Relaxed structures from a DFT study of O at the Σ11 (332)[1-10] symmetric tilt grain boundary in fcc Cu

They can include metastable forms and reference structures, such as a clean host or a free molecule. Learned potentials proposed many of the starting structures, and made any amorphous part.

A slab (Cu248O), relaxed in r2SCAN with the first 40 atoms held:
249
Lattice="10.1135 0 0 5.0567 11.8591 0 0 0 36.2" pbc="T T F"
Cu 3.795 3.041 16.538
Cu 6.323 3.041 16.538
Cu 8.852 3.041 16.538
Cu 11.379 3.041 16.538
Cu 2.531 0.816 16.65
Cu 5.059 0.816 16.65
Cu 7.587 0.816 16.65
Cu 10.115 0.816 16.65
Cu 6.323 10.397 17.02
Cu 8.852 10.397 17.02
Cu 11.379 10.397 17.02
Cu 13.908 10.397 17.02
Cu 3.795 6.149 17.54
Cu 6.323 6.149 17.54
Cu 8.852 6.149 17.54
Cu 11.379 6.149 17.54
Cu 5.059 8.313 17.496
Cu 7.587 8.313 17.496
Cu 10.115 8.313 17.496
Cu 12.644 8.313 17.496
Cu 1.266 0.22 18.663
Cu 3.795 0.22 18.663
Cu 6.323 0.22 18.663
Cu 8.852 0.22 18.663
Cu 2.531 2.384 18.707
Cu 5.059 2.384 18.707
Cu 7.587 2.384 18.707
Cu 10.115 2.384 18.707
Cu 3.795 4.467 19.183
Cu 6.323 4.467 19.183
Cu 8.852 4.467 19.183
Cu 11.379 4.467 19.183
Cu 5.059 6.745 19.553
Cu 7.587 6.745 19.553
Cu 10.115 6.745 19.553
Cu 12.644 6.745 19.553
Cu 6.323 8.971 19.665
Cu 8.852 8.971 19.665
Cu 11.379 8.971 19.665
Cu 13.908 8.971 19.665
O 10.112 7.839 5.848
Cu 6.312 11.603 6.509
Cu 8.839 11.627 6.509
Cu 11.386 11.627 6.509
Cu 13.913 11.603 6.51
Cu 10.112 9.528 6.654
Cu 5.056 9.465 6.804
Cu 7.544 9.492 6.809
Cu 12.681 9.492 6.809
Cu 8.781 7.26 7.035
Cu 11.445 7.26 7.033
Cu 3.812 7.306 7.162
Cu 6.301 7.306 7.162
Cu 2.548 5.145 7.515
Cu 5.056 5.145 7.503
Cu 7.563 5.146 7.515
Cu 10.113 5.118 7.519
Cu 3.793 3.004 7.854
Cu 6.319 3.004 7.854
Cu 8.844 3.009 7.858
Cu 11.381 3.009 7.858
Cu 2.522 0.908 8.268
Cu 5.056 0.905 8.265
Cu 7.59 0.908 8.268
Cu 10.113 0.91 8.269
Cu 6.325 10.575 8.71
Cu 8.862 10.567 8.68
Cu 11.364 10.567 8.681
Cu 13.901 10.575 8.71
Cu 5.057 8.399 9.046
Cu 7.595 8.377 9.017
Cu 10.114 8.39 8.995
Cu 12.633 8.377 9.017
Cu 3.796 6.217 9.397
Cu 6.317 6.218 9.397
Cu 8.844 6.229 9.363
Cu 11.382 6.229 9.363
Cu 2.531 4.047 9.764
Cu 7.585 4.047 9.764
Cu 5.058 4.05 9.758
Cu 10.114 4.054 9.76
Cu 1.265 1.912 10.189
Cu 3.796 1.91 10.181
Cu 6.321 1.91 10.181
Cu 8.851 1.912 10.189
Cu 5.059 11.643 10.597
Cu 7.595 11.646 10.593
Cu 10.116 11.645 10.594
Cu 12.638 11.645 10.593
Cu 6.329 9.468 10.935
Cu 8.854 9.467 10.916
Cu 11.379 9.467 10.916
Cu 13.905 9.468 10.935
Cu 5.06 7.298 11.285
Cu 7.589 7.295 11.284
Cu 10.116 7.296 11.262
Cu 12.645 7.295 11.284
Cu 8.851 5.13 11.648
Cu 11.382 5.13 11.648
Cu 3.794 5.127 11.657
Cu 6.326 5.127 11.657
Cu 2.531 2.977 12.073
Cu 5.059 2.979 12.07
Cu 7.586 2.977 12.072
Cu 10.115 2.981 12.07
Cu 1.265 0.858 12.529
Cu 3.794 0.861 12.529
Cu 6.321 0.861 12.528
Cu 8.85 0.858 12.529
Cu 7.589 10.542 12.847
Cu 10.114 10.542 12.843
Cu 12.639 10.542 12.847
Cu 5.057 10.541 12.852
Cu 3.792 8.375 13.187
Cu 6.32 8.375 13.187
Cu 8.851 8.376 13.177
Cu 11.375 8.376 13.178
Cu 5.056 6.206 13.546
Cu 7.587 6.208 13.546
Cu 10.114 6.211 13.538
Cu 12.64 6.207 13.547
Cu 3.793 4.032 13.95
Cu 8.85 4.033 13.946
Cu 11.379 4.033 13.946
Cu 6.322 4.032 13.95
Cu 2.529 1.957 14.471
Cu 5.058 1.957 14.47
Cu 7.587 1.957 14.471
Cu 10.115 1.957 14.469
Cu 6.324 11.603 14.767
Cu 8.852 11.604 14.766
Cu 11.378 11.604 14.766
Cu 13.907 11.603 14.767
Cu 5.058 9.425 15.11
Cu 7.587 9.425 15.106
Cu 10.115 9.427 15.105
Cu 12.643 9.425 15.107
Cu 3.795 7.299 15.439
Cu 6.324 7.299 15.439
Cu 8.852 7.302 15.438
Cu 11.379 7.302 15.438
Cu 2.529 5.069 15.778
Cu 5.059 5.07 15.778
Cu 7.588 5.069 15.778
Cu 10.115 5.071 15.773
Cu 5.059 10.999 20.428
Cu 7.587 10.999 20.427
Cu 10.116 10.998 20.427
Cu 12.644 10.998 20.427
Cu 1.266 1.371 20.764
Cu 3.794 1.372 20.763
Cu 6.322 1.372 20.764
Cu 8.851 1.371 20.764
Cu 2.529 3.499 21.094
Cu 5.058 3.499 21.094
Cu 7.586 3.499 21.095
Cu 10.114 3.498 21.094
Cu 3.794 5.677 21.437
Cu 6.322 5.677 21.437
Cu 8.851 5.676 21.436
Cu 11.379 5.677 21.437
Cu 5.057 7.886 21.735
Cu 7.585 7.886 21.735
Cu 10.114 7.886 21.735
Cu 12.642 7.886 21.735
Cu 6.321 9.96 22.258
Cu 8.849 9.96 22.258
Cu 11.378 9.96 22.259
Cu 13.906 9.96 22.258
Cu 2.527 0.278 22.657
Cu 5.056 0.279 22.657
Cu 7.584 0.279 22.658
Cu 10.112 0.279 22.658
Cu 1.262 2.45 23.016
Cu 3.791 2.45 23.016
Cu 6.319 2.449 23.016
Cu 8.848 2.45 23.016
Cu 2.528 4.618 23.353
Cu 5.056 4.618 23.353
Cu 7.584 4.618 23.353
Cu 10.113 4.618 23.352
Cu 3.792 6.792 23.68
Cu 6.321 6.792 23.68
Cu 8.849 6.792 23.679
Cu 11.377 6.792 23.68
Cu 5.058 8.907 24.141
Cu 7.586 8.907 24.14
Cu 10.114 8.907 24.141
Cu 12.643 8.907 24.141
Cu 6.323 11.056 24.549
Cu 8.852 11.056 24.549
Cu 11.38 11.056 24.549
Cu 13.908 11.057 24.549
Cu 2.53 1.37 24.916
Cu 5.059 1.37 24.916
Cu 7.587 1.37 24.916
Cu 10.116 1.37 24.917
Cu 3.795 3.546 25.268
Cu 6.323 3.546 25.268
Cu 8.852 3.546 25.268
Cu 11.38 3.546 25.268
Cu 2.53 5.721 25.613
Cu 5.059 5.721 25.613
Cu 7.587 5.721 25.613
Cu 10.116 5.721 25.612
Cu 3.794 7.842 26.036
Cu 6.322 7.842 26.036
Cu 8.85 7.842 26.036
Cu 11.379 7.842 26.036
Cu 5.057 9.983 26.448
Cu 7.586 9.983 26.448
Cu 10.114 9.983 26.449
Cu 12.642 9.983 26.449
Cu 1.263 0.291 26.811
Cu 3.792 0.291 26.811
Cu 6.32 0.291 26.811
Cu 8.848 0.291 26.811
Cu 2.528 2.463 27.166
Cu 5.056 2.463 27.166
Cu 7.585 2.463 27.166
Cu 10.113 2.463 27.166
Cu 3.791 4.646 27.503
Cu 6.32 4.646 27.503
Cu 8.848 4.646 27.503
Cu 11.376 4.646 27.503
Cu 5.055 6.837 27.965
Cu 7.583 6.837 27.965
Cu 10.111 6.837 27.965
Cu 12.64 6.837 27.965
Cu 6.319 8.952 28.353
Cu 8.847 8.952 28.354
Cu 11.376 8.952 28.354
Cu 13.904 8.952 28.354
Cu 5.054 11.096 28.705
Cu 7.583 11.096 28.705
Cu 10.111 11.096 28.705
Cu 12.639 11.096 28.705
Cu 1.262 1.383 29.057
Cu 3.79 1.383 29.057
Cu 6.318 1.383 29.057
Cu 8.847 1.383 29.057
Cu 2.526 3.52 29.407
Cu 5.054 3.52 29.407
Cu 7.582 3.52 29.407
Cu 10.111 3.52 29.407
Cu 3.79 5.635 29.709
Cu 6.318 5.635 29.709
Cu 8.846 5.636 29.708
Cu 11.375 5.635 29.708

A slab (Cu248O), relaxed in r2SCAN with the first 40 atoms held:
249
Lattice="10.1135 0 0 5.0567 11.8591 0 0 0 36.2" pbc="T T F"
Cu 3.795 3.041 16.538
Cu 6.323 3.041 16.538
Cu 8.852 3.041 16.538
Cu 11.379 3.041 16.538
Cu 2.531 0.816 16.65
Cu 5.059 0.816 16.65
Cu 7.587 0.816 16.65
Cu 10.115 0.816 16.65
Cu 6.323 10.397 17.02
Cu 8.852 10.397 17.02
Cu 11.379 10.397 17.02
Cu 13.908 10.397 17.02
Cu 3.795 6.149 17.54
Cu 6.323 6.149 17.54
Cu 8.852 6.149 17.54
Cu 11.379 6.149 17.54
Cu 5.059 8.313 17.496
Cu 7.587 8.313 17.496
Cu 10.115 8.313 17.496
Cu 12.644 8.313 17.496
Cu 1.266 0.22 18.663
Cu 3.795 0.22 18.663
Cu 6.323 0.22 18.663
Cu 8.852 0.22 18.663
Cu 2.531 2.384 18.707
Cu 5.059 2.384 18.707
Cu 7.587 2.384 18.707
Cu 10.115 2.384 18.707
Cu 3.795 4.467 19.183
Cu 6.323 4.467 19.183
Cu 8.852 4.467 19.183
Cu 11.379 4.467 19.183
Cu 5.059 6.745 19.553
Cu 7.587 6.745 19.553
Cu 10.115 6.745 19.553
Cu 12.644 6.745 19.553
Cu 6.323 8.971 19.665
Cu 8.852 8.971 19.665
Cu 11.379 8.971 19.665
Cu 13.908 8.971 19.665
Cu 6.319 11.563 6.494
Cu 8.847 11.563 6.494
Cu 11.376 11.563 6.494
Cu 13.904 11.563 6.494
Cu 5.055 9.448 6.796
Cu 7.583 9.448 6.797
Cu 10.112 9.448 6.796
Cu 12.64 9.448 6.796
Cu 3.791 7.311 7.147
Cu 6.32 7.311 7.147
Cu 8.848 7.311 7.147
Cu 11.376 7.311 7.147
Cu 2.527 5.165 7.499
Cu 5.055 5.165 7.5
Cu 7.584 5.165 7.5
Cu 10.112 5.165 7.499
Cu 6.32 3.02 7.85
Cu 8.848 3.02 7.85
Cu 3.792 3.02 7.85
Cu 11.377 3.02 7.85
Cu 2.527 0.906 8.238
Cu 5.056 0.906 8.238
Cu 7.584 0.906 8.238
Cu 10.112 0.906 8.238
Cu 6.321 10.574 8.7
Cu 8.849 10.574 8.7
Cu 11.377 10.574 8.7
Cu 13.906 10.574 8.7
Cu 5.057 8.39 9.038
Cu 7.586 8.391 9.038
Cu 10.114 8.39 9.038
Cu 12.642 8.391 9.038
Cu 3.792 6.219 9.393
Cu 6.321 6.219 9.393
Cu 8.849 6.219 9.393
Cu 11.378 6.219 9.393
Cu 2.53 4.052 9.755
Cu 5.058 4.052 9.755
Cu 7.586 4.052 9.755
Cu 10.115 4.052 9.755
Cu 1.266 1.911 10.167
Cu 3.795 1.911 10.167
Cu 6.323 1.911 10.167
Cu 8.851 1.911 10.167
Cu 5.06 11.649 10.591
Cu 7.588 11.649 10.591
Cu 10.116 11.649 10.59
Cu 12.645 11.649 10.59
Cu 6.324 9.474 10.936
Cu 8.852 9.474 10.936
Cu 11.381 9.474 10.936
Cu 13.909 9.474 10.935
Cu 5.059 7.298 11.287
Cu 7.588 7.298 11.287
Cu 10.116 7.298 11.287
Cu 12.645 7.298 11.287
Cu 3.796 5.125 11.655
Cu 6.324 5.125 11.655
Cu 8.852 5.125 11.655
Cu 11.381 5.125 11.654
Cu 2.53 2.976 12.062
Cu 5.058 2.976 12.063
Cu 7.586 2.975 12.062
Cu 10.115 2.976 12.063
Cu 1.264 0.861 12.523
Cu 3.793 0.861 12.523
Cu 6.321 0.861 12.523
Cu 8.849 0.861 12.523
Cu 5.056 10.546 12.85
Cu 7.585 10.546 12.851
Cu 10.113 10.546 12.85
Cu 12.641 10.546 12.85
Cu 3.791 8.379 13.187
Cu 6.32 8.378 13.187
Cu 8.848 8.379 13.188
Cu 11.377 8.379 13.188
Cu 5.056 6.207 13.546
Cu 7.584 6.207 13.545
Cu 10.113 6.207 13.545
Cu 12.641 6.207 13.545
Cu 3.793 4.03 13.945
Cu 6.321 4.03 13.945
Cu 8.85 4.029 13.945
Cu 11.378 4.029 13.945
Cu 2.529 1.956 14.467
Cu 5.057 1.956 14.467
Cu 7.585 1.956 14.467
Cu 10.114 1.956 14.467
Cu 6.322 11.605 14.767
Cu 8.85 11.605 14.767
Cu 11.379 11.605 14.766
Cu 13.907 11.606 14.766
Cu 5.058 9.427 15.109
Cu 7.586 9.427 15.11
Cu 10.115 9.427 15.109
Cu 12.643 9.428 15.11
Cu 3.795 7.301 15.439
Cu 6.323 7.3 15.439
Cu 8.851 7.3 15.44
Cu 11.38 7.301 15.439
Cu 2.531 5.069 15.775
Cu 5.059 5.069 15.775
Cu 7.587 5.069 15.776
Cu 10.116 5.069 15.775
Cu 5.059 10.999 20.427
Cu 7.586 10.998 20.424
Cu 10.115 10.998 20.425
Cu 12.644 10.998 20.425
Cu 1.266 1.372 20.765
Cu 3.794 1.371 20.763
Cu 6.323 1.371 20.763
Cu 8.852 1.372 20.765
Cu 2.53 3.498 21.093
Cu 5.059 3.496 21.092
Cu 7.587 3.498 21.093
Cu 10.115 3.5 21.095
Cu 3.795 5.674 21.437
Cu 6.323 5.675 21.436
Cu 8.852 5.675 21.437
Cu 11.379 5.675 21.438
Cu 5.059 7.883 21.736
Cu 7.588 7.882 21.735
Cu 10.116 7.882 21.738
Cu 12.645 7.882 21.736
Cu 6.324 9.957 22.256
Cu 8.85 9.957 22.253
Cu 11.38 9.958 22.253
Cu 13.908 9.957 22.256
Cu 2.53 0.276 22.653
Cu 5.058 0.276 22.655
Cu 7.586 0.277 22.653
Cu 10.115 0.278 22.659
Cu 3.792 2.448 23.014
Cu 6.323 2.448 23.014
Cu 1.264 2.452 23.017
Cu 8.851 2.453 23.018
Cu 2.529 4.616 23.352
Cu 5.058 4.612 23.352
Cu 7.587 4.616 23.353
Cu 10.115 4.621 23.363
Cu 3.795 6.786 23.68
Cu 6.323 6.786 23.68
Cu 8.853 6.788 23.685
Cu 11.379 6.788 23.686
Cu 5.06 8.902 24.137
Cu 7.591 8.899 24.138
Cu 10.116 8.904 24.138
Cu 12.641 8.898 24.138
Cu 6.327 11.053 24.543
Cu 8.854 11.052 24.543
Cu 11.383 11.052 24.543
Cu 13.908 11.053 24.543
Cu 2.531 1.368 24.91
Cu 5.061 1.367 24.91
Cu 7.591 1.367 24.91
Cu 10.118 1.372 24.915
Cu 3.795 3.541 25.267
Cu 6.327 3.541 25.267
Cu 8.855 3.548 25.276
Cu 11.381 3.548 25.275
Cu 2.532 5.712 25.612
Cu 5.061 5.714 25.612
Cu 7.59 5.712 25.613
Cu 10.117 5.721 25.646
Cu 3.796 7.838 26.029
Cu 6.324 7.838 26.03
Cu 8.858 7.833 26.049
Cu 11.376 7.832 26.048
Cu 5.06 9.984 26.434
Cu 7.587 9.978 26.44
Cu 10.116 9.977 26.443
Cu 12.645 9.979 26.439
Cu 1.264 0.288 26.802
Cu 3.794 0.286 26.801
Cu 6.323 0.286 26.801
Cu 8.852 0.288 26.802
Cu 2.53 2.453 27.16
Cu 5.059 2.454 27.164
Cu 7.588 2.452 27.16
Cu 10.115 2.463 27.165
Cu 3.797 4.631 27.504
Cu 6.32 4.631 27.504
Cu 8.845 4.647 27.531
Cu 11.386 4.646 27.53
Cu 7.556 6.816 27.943
Cu 12.674 6.817 27.943
Cu 5.058 6.831 27.966
Cu 10.115 6.865 27.999
Cu 6.317 8.951 28.34
Cu 8.829 8.978 28.341
Cu 11.401 8.978 28.339
Cu 13.913 8.951 28.339
Cu 5.058 11.094 28.695
Cu 7.577 11.097 28.7
Cu 10.114 11.095 28.694
Cu 12.652 11.097 28.7
Cu 3.793 1.365 29.049
Cu 6.323 1.364 29.049
Cu 1.266 1.376 29.053
Cu 8.85 1.376 29.053
Cu 2.54 3.503 29.407
Cu 5.058 3.477 29.412
Cu 7.576 3.503 29.407
Cu 10.115 3.5 29.402
Cu 3.821 5.597 29.706
Cu 6.295 5.596 29.707
Cu 8.746 5.603 29.811
Cu 11.483 5.605 29.81
O 10.114 6.84 29.966
